Relaxed structures from a DFT study of an adlayer of N(CH3)2 on Al/Ir-terminated IrAl(110)

They can include metastable forms and reference structures, such as a clean host or a free molecule. Learned potentials proposed many of the starting structures, and made any amorphous part.

A slab (Al32C12H36Ir32N6), relaxed in rev-vdW-DF2 with the first 32 atoms held:
118
Lattice="10.4141 0 0 -3.4714 9.8185 0 0 0 25" pbc="T T F"
Ir 0.868 1.227 6
Al 3.471 1.227 6
Ir 6.075 1.227 6
Al 8.678 1.227 6
Al 0 3.682 6
Ir 2.603 3.682 6
Al 5.207 3.682 6
Ir 7.81 3.682 6
Ir -0.868 6.136 6
Al 1.736 6.136 6
Ir 4.339 6.136 6
Al 6.943 6.136 6
Al -1.736 8.591 6
Ir 0.868 8.591 6
Al 3.471 8.591 6
Ir 6.075 8.591 6
Al 0 0 8.126
Ir 2.603 0 8.126
Al 5.207 0 8.126
Ir 7.81 0 8.126
Ir -0.868 2.455 8.126
Al 1.736 2.455 8.126
Ir 4.339 2.455 8.126
Al 6.943 2.455 8.126
Al -1.736 4.909 8.126
Ir 0.868 4.909 8.126
Al 3.471 4.909 8.126
Ir 6.075 4.909 8.126
Ir -2.603 7.364 8.126
Al 0 7.364 8.126
Ir 2.603 7.364 8.126
Al 5.207 7.364 8.126
Ir 0.876 1.226 10.196
Al 3.469 1.232 10.207
Ir 6.062 1.223 10.184
Ir 2.58 3.694 10.175
Al 1.744 6.14 10.247
Ir -0.863 6.155 10.2
Ir 0.872 8.576 10.181
Al 3.478 8.599 10.229
Ir 6.091 8.577 10.233
Al 8.687 1.213 10.254
Al 0.033 3.69 10.275
Al 5.207 3.652 10.313
Ir 7.771 3.673 10.262
Ir 4.426 6.096 10.258
Al 6.952 6.13 10.306
Al -1.728 8.617 10.253
Ir 2.79 0.023 12.22
Ir 2.675 7.385 12.199
Ir 4.344 9.764 12.235
Ir -0.754 2.433 12.253
Ir 4.167 2.377 12.255
Al 3.462 4.817 12.314
Al -1.657 4.936 12.253
Ir 0.981 4.943 12.335
Ir -2.489 7.378 12.257
Al 6.85 2.256 12.399
Al 0.148 0.077 12.502
Ir 6.148 4.823 12.484
Al 5.243 7.3 12.561
Al 0.053 7.394 12.619
Al 1.808 9.721 13.148
Al 1.677 2.599 13.303
N 6.813 3.207 14.059
N 0.373 6.19 14.138
H 8.957 3.107 14.157
N 5.526 6.104 14.178
N -3.158 8.956 14.166
H -1.514 5.294 14.44
H -1.073 8.99 14.45
H 8.818 0.026 14.508
H 4.766 2.989 14.518
H 3.506 5.454 14.459
H 2.225 7.127 14.502
H 7.516 6.627 14.62
C 8.045 3 14.806
C 5.749 2.926 15.015
C -0.59 5.514 14.987
C 4.377 5.798 15.03
H 5.436 8.162 15.013
C 6.022 9.08 14.955
N 1.803 9.699 15.029
C 6.654 6.187 15.12
C 1.431 6.603 15.056
C -1.996 8.939 15.051
H 8.05 1.969 15.199
N 1.523 2.614 15.188
H 3.644 8.741 15.17
H 3.446 0.872 15.34
H -0.31 1.605 15.287
H 5.87 1.9 15.379
H -0.162 4.573 15.359
H 6.915 5.192 15.501
H 3.341 3.571 15.615
H 1.85 5.738 15.593
H 4.065 6.703 15.579
H 8.154 3.687 15.665
H -1.954 8.027 15.673
H -2 9.801 15.729
H 4.622 5.036 15.777
H 1.006 7.301 15.8
C 2.913 9.23 15.817
C 4.222 0.342 15.904
C 0.394 2.122 15.939
H 5.794 3.608 15.881
H -0.871 6.149 15.852
H 6.384 6.798 15.999
H 6.252 9.393 15.987
C 2.455 3.194 16.124
H 6.899 0.236 16.365
H -0.147 2.939 16.467
H 0.279 9.319 16.46
H 2.594 8.506 16.598
H 4.613 1.03 16.684
H 0.71 1.425 16.745
H 1.997 4.031 16.695
H 2.786 2.456 16.885

A slab (Al32C12H36Ir32N6), relaxed in rev-vdW-DF2 with the first 32 atoms held:
118
Lattice="10.4141 0 0 -3.4714 9.8185 0 0 0 25" pbc="T T F"
Ir 0.868 1.227 6
Al 3.471 1.227 6
Ir 6.075 1.227 6
Al 8.678 1.227 6
Al 0 3.682 6
Ir 2.603 3.682 6
Al 5.207 3.682 6
Ir 7.81 3.682 6
Ir -0.868 6.136 6
Al 1.736 6.136 6
Ir 4.339 6.136 6
Al 6.943 6.136 6
Al -1.736 8.591 6
Ir 0.868 8.591 6
Al 3.471 8.591 6
Ir 6.075 8.591 6
Al 0 0 8.126
Ir 2.603 0 8.126
Al 5.207 0 8.126
Ir 7.81 0 8.126
Ir -0.868 2.455 8.126
Al 1.736 2.455 8.126
Ir 4.339 2.455 8.126
Al 6.943 2.455 8.126
Al -1.736 4.909 8.126
Ir 0.868 4.909 8.126
Al 3.471 4.909 8.126
Ir 6.075 4.909 8.126
Ir -2.603 7.364 8.126
Al 0 7.364 8.126
Ir 2.603 7.364 8.126
Al 5.207 7.364 8.126
Ir 0.848 1.23 10.192
Ir 6.043 1.213 10.213
Al 8.716 1.23 10.25
Ir 2.616 3.684 10.19
Al 5.169 3.682 10.249
Ir 7.838 3.695 10.208
Ir -0.89 6.13 10.205
Ir 4.313 6.143 10.196
Ir 0.888 8.6 10.217
Ir 6.11 8.581 10.199
Al 3.452 1.221 10.269
Al 0.011 3.687 10.276
Al 1.761 6.141 10.288
Al 6.939 6.133 10.272
Al -1.762 8.584 10.288
Al 3.481 8.597 10.264
Ir 7.885 0.057 12.224
Al 6.945 2.457 12.225
Ir 6.014 4.855 12.23
Ir -0.735 2.404 12.334
Ir 4.188 2.508 12.314
Ir 0.85 4.958 12.263
Al -0.014 7.357 12.296
Ir 2.736 7.396 12.33
Ir -0.887 9.777 12.257
Al 1.726 2.457 12.379
Ir 7.7 7.317 12.366
Al 5.213 7.371 12.35
Al 5.241 0.144 12.819
Al 8.65 4.782 12.899
Al 3.393 4.949 13.094
Al -3.409 9.77 13.134
N 2.249 8.577 14.13
N 4.808 1.588 14.194
N 9.036 3.286 14.23
N 8.093 6.128 14.231
H 6.131 5.209 14.257
H 4.173 9.469 14.377
H 3.135 0.283 14.466
H 6.256 3.086 14.547
H 0.289 4.577 14.542
H 0.308 7.996 14.533
H 7.599 1.761 14.55
C 6.939 5.568 14.947
C 3.761 1.008 15.035
N 3.3 5.011 14.992
C 1.299 7.891 14.986
C 3.318 9.101 14.987
N -3.358 9.672 15.03
C 8.395 2.285 15.081
C 5.443 2.575 15.062
C -0.351 3.859 15.1
H -0.452 6.48 15.145
H 1.546 6.822 15.093
H 4.513 6.685 15.22
H 5.765 8.046 15.173
H 2.091 3.341 15.256
H 4.724 3.365 15.324
C -1.494 6.76 15.272
H -1.609 7.855 15.261
H 1.333 1.504 15.378
H 9.123 1.507 15.352
H 3.114 1.791 15.427
H 0.281 3.07 15.51
H 6.413 0.13 15.588
H 7.254 4.704 15.559
H 6.487 6.307 15.609
H 3.691 8.343 15.677
C 2.539 4.142 15.846
C 3.984 5.951 15.832
C 6.292 8.75 15.822
H 4.213 0.49 15.903
C 0.874 0.681 15.927
H 5.821 2.103 15.991
H 7.997 2.75 16.004
H -0.825 4.378 15.954
H 1.238 8.35 15.992
H -1.793 6.393 16.271
H 1.678 0.112 16.445
H 1.727 4.687 16.377
H 4.716 5.446 16.503
H 3.284 6.493 16.504
H 6.931 8.172 16.523
H 5.543 9.275 16.457
H 3.167 3.682 16.642
H 0.239 1.116 16.731

A slab (Al32C12H36Ir32N6), relaxed in rev-vdW-DF2 with the first 32 atoms held:
118
Lattice="10.4141 0 0 -3.4714 9.8185 0 0 0 25" pbc="T T F"
Ir 0.868 1.227 6
Al 3.471 1.227 6
Ir 6.075 1.227 6
Al 8.678 1.227 6
Al 0 3.682 6
Ir 2.603 3.682 6
Al 5.207 3.682 6
Ir 7.81 3.682 6
Ir -0.868 6.136 6
Al 1.736 6.136 6
Ir 4.339 6.136 6
Al 6.943 6.136 6
Al -1.736 8.591 6
Ir 0.868 8.591 6
Al 3.471 8.591 6
Ir 6.075 8.591 6
Al 0 0 8.126
Ir 2.603 0 8.126
Al 5.207 0 8.126
Ir 7.81 0 8.126
Ir -0.868 2.455 8.126
Al 1.736 2.455 8.126
Ir 4.339 2.455 8.126
Al 6.943 2.455 8.126
Al -1.736 4.909 8.126
Ir 0.868 4.909 8.126
Al 3.471 4.909 8.126
Ir 6.075 4.909 8.126
Ir -2.603 7.364 8.126
Al 0 7.364 8.126
Ir 2.603 7.364 8.126
Al 5.207 7.364 8.126
Ir 0.862 1.218 10.211
Al -0.008 3.699 10.232
Ir 2.622 3.68 10.168
Ir 7.777 3.688 10.243
Ir -0.879 6.123 10.188
Ir 4.318 6.146 10.185
Al 6.941 6.138 10.242
Al -1.738 8.626 10.248
Ir 0.861 8.622 10.218
Ir 6.075 8.615 10.194
Ir 6.078 1.209 10.253
Al 8.676 1.215 10.27
Al 3.496 1.266 10.322
Al 5.193 3.69 10.264
Al 1.753 6.131 10.253
Al 3.467 8.585 10.291
Ir -0.866 2.498 12.209
Ir 0.911 4.91 12.242
Ir 7.78 7.427 12.211
Ir 7.789 0.024 12.323
Al 1.767 2.532 12.287
Ir 5.988 4.996 12.256
Al -0.049 7.33 12.263
Ir 2.679 7.251 12.326
Al 5.204 7.368 12.347
Ir -0.802 9.806 12.316
Ir 4.284 2.705 12.358
Al 6.905 2.345 12.492
Al 1.694 9.597 12.619
Al -1.708 4.946 12.817
Al 0.091 0.039 12.934
Al 3.424 4.993 13.344
N 5.71 2.483 14.055
N 1.607 0.349 14.226
H 6.278 4.584 14.165
N 1.835 8.178 14.154
N 5.615 9.799 14.26
H 8.977 2.089 14.429
H 1.136 2.41 14.368
H 0.004 7.024 14.379
H 4.905 0.609 14.713
N -1.632 5.126 14.696
H 5.663 7.727 14.713
H 3.519 9.276 14.7
C 6.112 3.666 14.808
H 7.374 6.667 14.814
H -1.52 8.189 14.813
C 1.735 1.639 14.888
H 2.774 1.985 14.945
C 0.952 7.263 14.89
H -0.182 3.667 15.037
H 1.467 6.307 15.044
C 8.924 1.189 15.071
C 5.294 1.556 15.107
C 2.879 8.497 15.117
C 5.761 8.698 15.216
C -1.371 9.197 15.196
H 7.07 3.482 15.321
N 3.446 5.06 15.256
H 3.466 7.605 15.328
H 1.667 3.966 15.423
H -0.299 9.358 15.388
H 5.334 3.935 15.52
C 7.971 6.023 15.477
H 7.955 1.192 15.601
C -0.847 4.329 15.599
H 4.483 2.015 15.7
H 5.185 6.193 15.679
H 6.751 8.733 15.69
H 6.119 1.345 15.808
H 9.713 1.256 15.842
H 1.325 1.586 15.916
H 0.69 7.688 15.876
H 5.018 8.749 16.027
C 2.452 4.382 16.054
H -1.825 6.668 16.136
H 2.431 8.849 16.069
H 7.286 5.477 16.163
C 4.34 5.719 16.185
H -1.894 9.308 16.169
H 8.932 3.7 16.268
H -0.236 4.963 16.272
H 2.892 3.567 16.674
H 1.964 5.078 16.772
H 3.813 6.482 16.796
H 4.76 5.005 16.93

A slab (Al32C14H42Ir32N7), relaxed in rev-vdW-DF2 with the first 32 atoms held:
127
Lattice="10.4141 0 0 -3.4714 9.8185 0 0 0 25" pbc="T T F"
Ir 0.868 1.227 6
Al 3.471 1.227 6
Ir 6.075 1.227 6
Al 8.678 1.227 6
Al 0 3.682 6
Ir 2.603 3.682 6
Al 5.207 3.682 6
Ir 7.81 3.682 6
Ir -0.868 6.136 6
Al 1.736 6.136 6
Ir 4.339 6.136 6
Al 6.943 6.136 6
Al -1.736 8.591 6
Ir 0.868 8.591 6
Al 3.471 8.591 6
Ir 6.075 8.591 6
Al 0 0 8.126
Ir 2.603 0 8.126
Al 5.207 0 8.126
Ir 7.81 0 8.126
Ir -0.868 2.455 8.126
Al 1.736 2.455 8.126
Ir 4.339 2.455 8.126
Al 6.943 2.455 8.126
Al -1.736 4.909 8.126
Ir 0.868 4.909 8.126
Al 3.471 4.909 8.126
Ir 6.075 4.909 8.126
Ir -2.603 7.364 8.126
Al 0 7.364 8.126
Ir 2.603 7.364 8.126
Al 5.207 7.364 8.126
Ir 0.869 1.245 10.2
Ir 6.05 1.234 10.226
Al -0.013 3.635 10.221
Ir 2.591 3.671 10.176
Ir 7.756 3.678 10.191
Ir -0.877 6.143 10.187
Ir 4.357 6.121 10.152
Al -1.712 8.612 10.207
Ir 6.083 8.605 10.188
Al 8.626 1.226 10.349
Al 3.459 1.276 10.306
Al 5.179 3.702 10.311
Al 1.774 6.094 10.271
Al 6.9 6.183 10.284
Ir 0.931 8.553 10.333
Al 3.497 8.556 10.255
Ir 0.853 4.802 12.199
Al 8.517 4.971 12.216
Ir 2.547 0.069 12.269
Al 10.343 0.09 12.268
Ir 9.43 2.616 12.295
Ir 3.005 6.994 12.31
Ir -2.588 7.527 12.271
Ir 4.333 9.542 12.317
Al 5.181 0.329 12.442
Ir 4.242 2.618 12.379
Ir 5.802 5.202 12.379
Al 0.105 7.168 12.35
Al 6.881 2.807 12.996
Al 3.181 4.69 13.4
Al 5.571 7.628 13.449
Al 2.155 2.004 13.914
N -1.093 7.298 13.924
N 2.79 9.48 13.927
H 6.567 5.364 14.022
H -0.299 9.295 14.031
N 0.198 2.324 14.122
H 2.961 7.215 14.071
H 1.246 8.032 14.184
C 2.316 8.177 14.335
H -0.023 0.237 14.456
H 0.331 4.387 14.463
H -1.657 5.326 14.498
C -0.909 8.547 14.638
H 8.938 1.192 14.733
C -0.395 1.197 14.851
H 4.586 1.317 14.945
H 6.975 1.357 14.9
N 6.948 3.425 14.862
H 5.136 4.582 14.933
C 6.225 4.649 14.901
C -1.523 6.327 14.93
H -1.839 9.029 14.92
C -0.054 3.492 14.974
H 1.147 6.16 15.04
C 6.813 0.308 15.116
H -1.129 3.612 15.135
N 2.734 4.788 15.267
H 7.928 6.645 15.346
N 5.617 7.707 15.357
H 2.461 8.046 15.417
H 4.287 9.634 15.385
H 3.998 6.388 15.591
H -0.304 8.393 15.551
N 2.63 1.47 15.669
H 6.53 5.304 15.736
C 1.734 5.674 15.827
H -0.791 6.247 15.754
C 4.012 1.122 15.861
H -0.146 1.222 15.917
H 0.459 3.382 15.943
H -3.094 8.885 15.871
H 6.133 0.235 15.977
H 4.152 3.449 16.091
H 4.156 0.061 16.161
C 7.299 3.058 16.231
C 4.641 7.042 16.183
H 8.035 2.248 16.286
C 6.479 8.367 16.314
C 3.379 4.15 16.402
H 1.032 5.129 16.486
H 2.182 6.449 16.482
H 4.481 1.706 16.683
H 6.418 2.751 16.831
H 7.745 3.93 16.753
H 4.02 7.767 16.761
H 5.915 9.105 16.931
C 1.975 1.296 16.954
H 2.644 3.606 17.016
H 5.141 6.421 16.955
H 6.898 7.634 17.041
H 1.047 1.87 17.063
H 3.843 4.899 17.074
H 1.743 0.232 17.181
H 2.64 1.637 17.774

A slab (Al32C14H42Ir32N7), relaxed in rev-vdW-DF2 with the first 32 atoms held:
127
Lattice="10.4141 0 0 -3.4714 9.8185 0 0 0 25" pbc="T T F"
Ir 0.868 1.227 6
Al 3.471 1.227 6
Ir 6.075 1.227 6
Al 8.678 1.227 6
Al 0 3.682 6
Ir 2.603 3.682 6
Al 5.207 3.682 6
Ir 7.81 3.682 6
Ir -0.868 6.136 6
Al 1.736 6.136 6
Ir 4.339 6.136 6
Al 6.943 6.136 6
Al -1.736 8.591 6
Ir 0.868 8.591 6
Al 3.471 8.591 6
Ir 6.075 8.591 6
Al 0 0 8.126
Ir 2.603 0 8.126
Al 5.207 0 8.126
Ir 7.81 0 8.126
Ir -0.868 2.455 8.126
Al 1.736 2.455 8.126
Ir 4.339 2.455 8.126
Al 6.943 2.455 8.126
Al -1.736 4.909 8.126
Ir 0.868 4.909 8.126
Al 3.471 4.909 8.126
Ir 6.075 4.909 8.126
Ir -2.603 7.364 8.126
Al 0 7.364 8.126
Ir 2.603 7.364 8.126
Al 5.207 7.364 8.126
Ir 0.864 1.246 10.193
Ir 6.053 1.23 10.232
Al -0.008 3.64 10.21
Ir 2.592 3.671 10.179
Ir 7.754 3.674 10.192
Ir -0.882 6.145 10.186
Ir 4.358 6.119 10.162
Al -1.718 8.614 10.209
Ir 6.084 8.607 10.195
Al 8.629 1.223 10.346
Al 3.46 1.277 10.305
Al 5.175 3.698 10.311
Al 1.771 6.101 10.256
Al 6.898 6.187 10.293
Ir 0.926 8.563 10.302
Al 3.498 8.559 10.263
Ir 0.853 4.816 12.182
Al 8.521 4.964 12.211
Ir 2.589 0.044 12.251
Al 10.376 0.085 12.278
Ir 9.458 2.618 12.273
Ir 2.941 7.027 12.284
Al 0.067 7.194 12.341
Ir -2.569 7.532 12.293
Ir 4.347 9.557 12.33
Ir 4.252 2.588 12.377
Ir 5.819 5.178 12.379
Al 5.192 0.284 12.468
Al 6.91 2.749 12.959
Al 3.207 4.703 13.372
Al 5.566 7.592 13.424
H 1.897 7.492 13.664
Al 2.172 1.938 13.907
H 6.601 5.349 13.984
N -1.045 7.228 13.967
N 2.851 9.484 13.953
N 0.228 2.349 14.087
H -0.086 9.107 14.191
H 10.292 0.29 14.439
H 0.406 4.426 14.383
H -1.73 5.254 14.413
C 2.562 8.142 14.388
H 8.902 1.334 14.707
C -0.432 1.27 14.829
N 7.003 3.401 14.817
C 6.242 4.601 14.836
H 3.423 7.631 14.809
C -0.662 8.364 14.794
C 0.031 3.538 14.923
H 5.157 4.497 14.855
C -1.525 6.218 14.904
H 4.531 1.165 14.987
H 6.775 1.396 15.029
H -1.032 3.67 15.132
H 1.203 6.167 15.058
C 6.777 0.324 15.179
N 2.812 4.818 15.249
H 1.813 8.184 15.195
H -1.492 8.916 15.232
N 5.68 7.636 15.333
H 7.954 6.561 15.36
H 4.305 9.769 15.443
H -0.023 8.005 15.621
H -3.053 8.886 15.562
N 2.583 1.452 15.686
H 6.512 5.264 15.674
H -0.789 6.029 15.705
C 1.824 5.703 15.831
H 4.162 6.261 15.77
C 3.947 1.054 15.911
H -0.178 1.285 15.893
H 0.59 3.442 15.867
H 6.109 0.088 16.023
H 4.18 3.401 16.019
C 7.369 3.086 16.198
C 6.595 8.394 16.151
H 4.035 0.011 16.279
H 8.096 2.272 16.278
C 4.819 6.968 16.279
C 3.436 4.12 16.36
H 1.149 5.157 16.519
H 2.281 6.498 16.455
H 4.442 1.669 16.695
H 7.823 3.975 16.682
H 6.489 2.81 16.816
H 6.071 9.164 16.762
H 4.209 7.688 16.873
H 7.114 7.739 16.887
C 1.901 1.321 16.964
H 2.683 3.58 16.955
H 5.417 6.405 17.03
H 1.001 1.941 17.055
H 3.933 4.821 17.061
H 1.613 0.272 17.195
H 2.571 1.636 17.789

A slab (Al32C14H42Ir32N7), relaxed in rev-vdW-DF2 with the first 32 atoms held:
127
Lattice="10.4141 0 0 -3.4714 9.8185 0 0 0 25" pbc="T T F"
Ir 0.868 1.227 6
Al 3.471 1.227 6
Ir 6.075 1.227 6
Al 8.678 1.227 6
Al 0 3.682 6
Ir 2.603 3.682 6
Al 5.207 3.682 6
Ir 7.81 3.682 6
Ir -0.868 6.136 6
Al 1.736 6.136 6
Ir 4.339 6.136 6
Al 6.943 6.136 6
Al -1.736 8.591 6
Ir 0.868 8.591 6
Al 3.471 8.591 6
Ir 6.075 8.591 6
Al 0 0 8.126
Ir 2.603 0 8.126
Al 5.207 0 8.126
Ir 7.81 0 8.126
Ir -0.868 2.455 8.126
Al 1.736 2.455 8.126
Ir 4.339 2.455 8.126
Al 6.943 2.455 8.126
Al -1.736 4.909 8.126
Ir 0.868 4.909 8.126
Al 3.471 4.909 8.126
Ir 6.075 4.909 8.126
Ir -2.603 7.364 8.126
Al 0 7.364 8.126
Ir 2.603 7.364 8.126
Al 5.207 7.364 8.126
Ir 0.851 1.231 10.186
Al 0.022 3.655 10.206
Ir 2.595 3.672 10.17
Ir 7.779 3.656 10.228
Ir -0.862 6.143 10.188
Ir 4.349 6.138 10.164
Al -1.74 8.589 10.201
Ir 6.071 8.594 10.212
Al 8.642 1.206 10.339
Al 3.43 1.27 10.29
Ir 6.049 1.261 10.26
Al 5.178 3.725 10.299
Al 1.779 6.109 10.259
Al 6.894 6.166 10.3
Ir 0.915 8.563 10.252
Al 3.5 8.593 10.278
Ir 0.89 4.851 12.198
Al 8.59 4.938 12.201
Ir -0.899 9.801 12.224
Al 10.376 0.02 12.297
Al 5.074 0.167 12.33
Ir -0.807 2.567 12.266
Ir 4.197 2.598 12.343
Ir 2.923 7.125 12.277
Ir -2.58 7.461 12.285
Ir 5.809 5.138 12.376
Al 0.12 7.253 12.409
Ir 4.341 9.629 12.385
Al 7.044 2.455 12.647
Al 3.28 4.85 13.403
Al 5.568 7.583 13.506
Al 2.328 1.852 13.917
H 6.639 5.156 13.939
N 2.557 9.583 13.923
N -1.107 7.159 13.965
H 2.955 7.325 14.036
N 0.391 2.22 14.054
H 0.649 4.273 14.338
H -1.413 5.056 14.261
C 2.324 8.242 14.411
H -0.774 9.206 14.396
N 7.19 3.105 14.465
H 1.254 8.026 14.506
H 0.226 0.144 14.591
H 9.136 1.062 14.613
H 5.266 3.99 14.636
C 6.338 4.231 14.629
H 5.51 1.652 14.734
C -0.214 1.128 14.835
C -1.468 6.018 14.796
C 0.27 3.401 14.906
H 1.009 6.004 14.93
C -1.136 8.283 14.896
C 5.57 0.605 15.04
H 7.928 6.154 15.149
H -0.77 3.582 15.186
H -2.165 8.446 15.237
H 4.431 9.518 15.215
H 4.547 0.299 15.315
N 2.977 5.317 15.262
N 5.663 7.829 15.415
H 2.732 8.137 15.431
H 6.554 4.754 15.574
H 4.139 3.103 15.738
H -0.81 5.925 15.677
N 2.681 1.59 15.768
H 8.045 1.71 15.842
C 7.519 2.661 15.818
H 0.888 3.266 15.811
C 1.698 5.79 15.753
H -0.495 8.082 15.778
H 6.215 0.492 15.92
H -0.072 1.302 15.911
C 4.921 8.93 15.996
H 4.866 5.103 16.241
H 8.15 3.413 16.336
C 3.644 2.429 16.438
H 6.611 2.552 16.441
C 3.86 5.482 16.401
H 6.787 6.263 16.382
H 1.816 6.717 16.35
H 1.376 0.043 16.477
H 1.216 5.074 16.45
C 6.375 7.259 16.552
H 5.577 9.598 16.592
H 3.939 6.551 16.664
H 4.151 8.575 16.72
C 2.115 0.766 16.82
H 7.21 7.908 16.893
H 4.423 1.835 16.968
H 3.154 3.045 17.219
H 3.456 4.976 17.302
H 2.913 0.199 17.351
H 5.702 7.161 17.427
H 1.623 1.392 17.601

A slab (Al32C14H42Ir32N7), relaxed in rev-vdW-DF2 with the first 32 atoms held:
127
Lattice="10.4141 0 0 -3.4714 9.8185 0 0 0 25" pbc="T T F"
Ir 0.868 1.227 6
Al 3.471 1.227 6
Ir 6.075 1.227 6
Al 8.678 1.227 6
Al 0 3.682 6
Ir 2.603 3.682 6
Al 5.207 3.682 6
Ir 7.81 3.682 6
Ir -0.868 6.136 6
Al 1.736 6.136 6
Ir 4.339 6.136 6
Al 6.943 6.136 6
Al -1.736 8.591 6
Ir 0.868 8.591 6
Al 3.471 8.591 6
Ir 6.075 8.591 6
Al 0 0 8.126
Ir 2.603 0 8.126
Al 5.207 0 8.126
Ir 7.81 0 8.126
Ir -0.868 2.455 8.126
Al 1.736 2.455 8.126
Ir 4.339 2.455 8.126
Al 6.943 2.455 8.126
Al -1.736 4.909 8.126
Ir 0.868 4.909 8.126
Al 3.471 4.909 8.126
Ir 6.075 4.909 8.126
Ir -2.603 7.364 8.126
Al 0 7.364 8.126
Ir 2.603 7.364 8.126
Al 5.207 7.364 8.126
Ir 0.867 1.231 10.185
Ir 6.02 1.269 10.249
Al 0.021 3.656 10.232
Ir 2.599 3.674 10.17
Ir 7.777 3.678 10.192
Ir -0.851 6.138 10.187
Ir 4.346 6.139 10.182
Al -1.733 8.594 10.223
Al 3.47 8.587 10.244
Ir 6.071 8.579 10.196
Al 8.651 1.246 10.267
Al 3.441 1.268 10.309
Al 5.181 3.718 10.314
Al 1.78 6.104 10.264
Al 6.909 6.162 10.279
Ir 0.873 8.585 10.291
Ir 9.493 2.576 12.25
Ir 0.939 4.823 12.231
Al 8.617 4.932 12.218
Ir 4.304 9.789 12.229
Ir 2.454 0.095 12.283
Al 10.332 0.06 12.277
Ir 2.831 7.225 12.277
Ir -2.618 7.477 12.271
Al 5.111 0.163 12.408
Ir 4.165 2.618 12.368
Ir 5.925 5.082 12.351
Al 0.104 7.192 12.356
Al 6.944 2.504 12.777
Al 5.327 7.563 13.174
Al 3.482 4.972 13.358
Al 2.065 2.042 13.899
N -1.062 7.325 13.942
H 6.793 5.038 13.976
H -0.372 9.375 13.998
N 0.094 2.209 14.127
H 2.952 7.489 14.069
N 2.069 9.514 14.172
H 10.329 0.102 14.51
H 8.82 1.006 14.55
H 0.252 4.231 14.529
H 1.12 7.615 14.479
C 2.085 8.127 14.526
N 7.004 2.981 14.637
H -1.464 5.353 14.617
C -0.984 8.617 14.603
C 9.882 1.069 14.803
C 6.469 4.287 14.823
H 1.338 5.484 14.845
H -1.959 9.021 14.854
H 5.229 1.554 15.03
C -0.198 3.354 14.993
H 9.135 3.509 15.044
H 5.387 4.313 14.955
C -1.106 6.309 15.007
H 7.229 7.041 14.982
N 5.416 7.968 15.027
N 3.345 5.361 15.241
C 5.146 0.498 15.303
H 3.941 9.411 15.325
H -0.114 6.166 15.441
H -0.393 8.556 15.535
H 4.095 0.344 15.579
H 2.425 7.981 15.566
H 4.021 3.193 15.739
H 6.932 4.806 15.688
C 1.995 5.39 15.719
C 6.612 7.579 15.7
N 2.453 1.803 15.751
H -1.754 6.6 15.84
H 9.983 1.17 15.891
C 4.634 8.797 15.903
H 7.584 1.414 15.952
C 7.239 2.446 15.97
H 0.215 3.194 16.005
H 5.191 5.923 16.061
H 7.178 8.448 16.094
H 5.765 0.276 16.189
H 1.688 4.495 16.288
H 1.139 0.245 16.428
C 3.454 2.579 16.441
C 4.212 5.597 16.374
H 1.822 6.256 16.394
H 8 3.049 16.508
H 5.287 9.468 16.495
H 6.327 2.487 16.594
H 6.461 6.937 16.598
H 4.067 8.221 16.664
C 1.823 1.011 16.793
H 4.157 1.939 17.015
H 4.337 4.724 17.044
H 3.783 6.391 17.014
H 2.988 3.244 17.196
H 2.595 0.484 17.397
H 1.259 1.646 17.517
